Relaxed point defects in BaGeN2 (Cmce)

Each is one defect in a periodic cell, named by the atoms that it adds and removes. Nearby atoms may have rearranged, and its site needn't be the most stable one. Unless it was free, the lattice is the bulk crystal's, which may come from another functional.

B in place of one Ge atom (BBa12Ge11N24, charge -1), loosely relaxed in r2SCAN:
48
Lattice="5.8067 0 -7.7011 -2.9034 -5.9334 -7.7011 -2.9034 5.9334 -7.7011" pbc="T T T"
B 0.01 0.518 -21.555
Ba -0.03 2.009 -18.704
N -1.446 -1.489 -17.35
N 1.448 -1.468 -17.326
Ge -0.004 -0.676 -16.515
N -0.028 1.182 -16.116
Ba -2.863 -2.04 -14.86
Ba 2.91 -2.235 -14.845
Ba -0.061 3.883 -14.849
N -0.014 -1.215 -14.665
N 2.937 5.088 -14.496
Ge -0.05 0.65 -14.277
N -4.568 1.251 -13.453
N 1.421 1.442 -13.463
N -1.545 1.465 -13.507
N 1.664 -4.735 -13.447
Ge 0.084 -5.36 -12.71
Ge -3 0.627 -12.697
Ge 2.907 0.624 -12.689
N -2.876 -1.215 -12.251
N 2.976 -1.23 -12.246
N -0.095 4.666 -12.22
Ba 0.009 -2.06 -12.082
Ba 2.895 3.907 -12.095
Ba -2.878 -3.869 -11.114
Ba 0.032 2.013 -11.006
N 0.062 -4.751 -10.884
N 2.877 1.182 -10.858
N -2.938 1.204 -10.84
Ge -2.898 -0.658 -10.414
Ge 2.946 -0.665 -10.395
Ge -0.034 5.27 -10.395
N 1.452 -1.495 -9.657
N -1.432 -1.489 -9.649
N -1.471 4.584 -9.452
N 4.372 -1.359 -9.439
Ge 0.007 -0.686 -8.827
N -2.913 -4.491 -8.685
N -0.019 1.173 -8.442
Ba -0.149 -3.98 -8.274
Ba 3.071 1.978 -8.28
Ba -2.936 2.134 -8.268
N 0.022 -1.227 -6.971
Ge 0.029 0.64 -6.604
N 1.556 1.415 -5.86
N -1.458 1.454 -5.828
Ba 0.005 -2.017 -4.283
Ge 0 -0.379 -0.93

B in place of one Ge atom (BBa12Ge11N24, charge +1), loosely relaxed in r2SCAN:
48
Lattice="5.8067 0 -7.7011 -2.9034 -5.9334 -7.7011 -2.9034 5.9334 -7.7011" pbc="T T T"
Ba 0.036 2.039 -18.61
N -1.411 -1.54 -17.278
N 1.48 -1.457 -17.337
Ge 0.027 -0.675 -16.497
N 0.007 1.18 -16.096
Ba 2.969 -1.77 -14.894
Ba -2.791 -2.062 -14.773
Ba -0.025 3.872 -14.793
N 0.069 -1.209 -14.647
N 2.522 5.012 -14.629
Ge 0.045 0.655 -14.251
B 2.44 -5.507 -14.131
N 1.509 1.496 -13.471
N -1.406 1.472 -13.428
N 1.662 -4.871 -13.126
Ge -2.979 0.668 -12.781
Ge 2.966 0.696 -12.645
Ge 0.004 -5.411 -12.515
N -2.863 -1.197 -12.27
N 2.931 -1.173 -12.262
Ba 0.059 -2.06 -12.066
Ba 2.842 4 -12.082
N -0.139 4.613 -12.109
Ba -2.876 -3.821 -11.086
Ba 0.035 1.976 -10.994
N -3.006 1.245 -10.895
N 2.991 1.207 -10.789
N -0.069 -4.828 -10.704
Ge -2.901 -0.605 -10.469
Ge 2.941 -0.661 -10.419
Ge -0.031 5.183 -10.274
N -1.398 -1.341 -9.68
N 1.501 -1.496 -9.603
N 4.403 -1.492 -9.645
N -1.414 4.357 -9.344
Ge 0.066 -0.632 -8.812
Ge -2.919 5.238 -8.748
N -2.624 -4.66 -8.526
N 0.121 1.214 -8.386
Ba -2.873 2.019 -8.255
Ba 0.09 -3.863 -8.242
Ba 2.943 2.042 -8.24
N -2.673 -4.435 -7.254
N 0.037 -1.198 -6.964
Ge 0.087 0.651 -6.555
N 1.599 1.425 -5.772
N -1.388 1.495 -5.791
Ba 0.062 -2.038 -4.325

B in place of one Ge atom (BBa12Ge11N24, charge +3), loosely relaxed in r2SCAN:
48
Lattice="5.8067 0 -7.7011 -2.9034 -5.9334 -7.7011 -2.9034 5.9334 -7.7011" pbc="T T T"
Ba 0.021 2.054 -18.617
N -1.441 -1.54 -17.297
N 1.436 -1.534 -17.294
Ge -0.017 -0.689 -16.498
N 0.032 1.175 -16.122
Ba -2.843 -2.062 -14.828
Ba 2.946 -1.791 -14.836
Ba -0.016 3.914 -14.789
N 0 -1.194 -14.638
N 2.6 4.97 -14.636
Ge 0.058 0.656 -14.29
B 2.448 -5.553 -14.168
N -1.489 1.534 -13.547
N 1.445 1.498 -13.422
N 1.634 -4.808 -13.292
Ge -0.002 -5.375 -12.574
Ge 2.932 0.688 -12.625
Ge -2.57 0.547 -12.539
N -2.874 -1.224 -12.248
N 2.911 -1.181 -12.248
Ba 0.072 -2.071 -12.06
Ba 2.846 3.947 -12.084
N -0.105 4.658 -12.15
Ba -2.878 -3.883 -11.091
N -3.005 1.209 -10.877
Ba 0.109 2.057 -10.912
N 0.007 -4.779 -10.765
N 2.966 1.201 -10.772
Ge -2.961 -0.681 -10.364
Ge 2.905 -0.662 -10.406
Ge -0.014 5.238 -10.32
N -1.421 -1.366 -9.663
N 1.465 -1.482 -9.583
N 4.359 -1.517 -9.628
N -1.43 4.415 -9.432
Ge 0.031 -0.604 -8.801
Ge -2.944 5.2 -8.783
N -2.487 -4.689 -8.484
Ba 0.159 -3.757 -8.354
N 0.071 1.239 -8.376
Ba -2.884 2.02 -8.207
Ba 2.902 2.033 -8.222
N -2.517 -4.528 -7.246
N -0.005 -1.177 -6.959
Ge 0.037 0.669 -6.544
N -1.44 1.51 -5.776
N 1.541 1.452 -5.755
Ba 0.067 -1.983 -4.339

B in place of one Ge atom (BBa12Ge11N24, atomic moments summing to 0.7 μB), loosely relaxed in r2SCAN:
48
Lattice="5.8067 0 -7.7011 -2.9034 -5.9334 -7.7011 -2.9034 5.9334 -7.7011" pbc="T T T"
B 0.002 0.55 -21.564
Ba -0.017 2.021 -18.703
N -1.445 -1.492 -17.345
N 1.455 -1.495 -17.308
Ge 0.001 -0.678 -16.513
N -0.029 1.18 -16.111
Ba -2.88 -2.025 -14.855
Ba 2.921 -2.177 -14.81
Ba -0.034 3.899 -14.836
N -0.005 -1.219 -14.663
N 2.924 5.13 -14.54
Ge -0.043 0.643 -14.271
N 1.653 -4.69 -13.477
N -4.564 1.277 -13.483
N -1.542 1.45 -13.501
N 1.429 1.449 -13.464
Ge 0.083 -5.331 -12.706
Ge -3.008 0.615 -12.704
Ge 2.912 0.644 -12.674
N -2.909 -1.235 -12.258
N 2.965 -1.212 -12.244
N -0.064 4.689 -12.234
Ba 0 -2.05 -12.075
Ba 2.886 3.924 -12.097
Ba -2.886 -3.876 -11.115
Ba 0.014 2.017 -11.01
N 0.053 -4.744 -10.868
N -2.959 1.186 -10.853
N 2.912 1.191 -10.834
Ge -2.908 -0.674 -10.422
Ge 2.938 -0.662 -10.395
Ge -0.017 5.273 -10.407
N -1.442 -1.488 -9.636
N 1.459 -1.488 -9.635
N 4.374 -1.417 -9.489
N -1.462 4.539 -9.499
Ge 0.003 -0.68 -8.819
Ge -2.903 5.416 -8.685
N -2.91 -4.574 -8.649
N -0.01 1.181 -8.431
Ba -0.057 -3.938 -8.258
Ba -2.931 2.042 -8.284
Ba 2.967 2.013 -8.257
N 0.02 -1.215 -6.964
Ge 0.03 0.649 -6.59
N 1.532 1.446 -5.817
N -1.443 1.477 -5.798
Ba 0.016 -2.039 -4.322

B in place of one Ge atom (BBa12Ge11N24, charge +2, atomic moments summing to 0.6 μB), loosely relaxed in r2SCAN:
48
Lattice="5.8067 0 -7.7011 -2.9034 -5.9334 -7.7011 -2.9034 5.9334 -7.7011" pbc="T T T"
Ba 0.013 2.051 -18.603
N -1.428 -1.546 -17.286
N 1.456 -1.493 -17.322
Ge 0.001 -0.685 -16.5
N 0.016 1.175 -16.109
Ba 2.957 -1.78 -14.87
Ba -2.811 -2.081 -14.81
Ba -0.029 3.9 -14.796
N 0.034 -1.203 -14.643
N 2.551 5.005 -14.629
Ge 0.063 0.653 -14.276
B 2.448 -5.513 -14.143
N -1.417 1.517 -13.47
N 1.484 1.502 -13.455
N 1.657 -4.843 -13.176
Ge -2.771 0.607 -12.667
Ge 2.951 0.692 -12.636
Ge 0.007 -5.401 -12.538
N -2.863 -1.209 -12.266
N 2.919 -1.175 -12.255
Ba 0.063 -2.072 -12.066
Ba 2.841 3.981 -12.086
N -0.125 4.626 -12.126
Ba -2.879 -3.857 -11.081
Ba 0.07 2.01 -10.951
N -3.02 1.229 -10.901
N 2.969 1.206 -10.783
N -0.044 -4.813 -10.729
Ge 2.921 -0.66 -10.412
Ge -2.937 -0.641 -10.421
Ge -0.031 5.202 -10.292
N -1.41 -1.345 -9.686
N 1.48 -1.494 -9.596
N 4.386 -1.487 -9.637
N -1.426 4.371 -9.382
Ge 0.047 -0.62 -8.809
Ge -2.923 5.236 -8.758
N -2.553 -4.669 -8.508
N 0.097 1.222 -8.382
Ba 0.109 -3.818 -8.298
Ba -2.876 2.028 -8.238
Ba 2.945 2.027 -8.23
N -2.59 -4.467 -7.239
N 0.008 -1.193 -6.965
Ge 0.064 0.654 -6.551
N 1.578 1.425 -5.771
N -1.411 1.499 -5.786
Ba 0.067 -2.003 -4.323
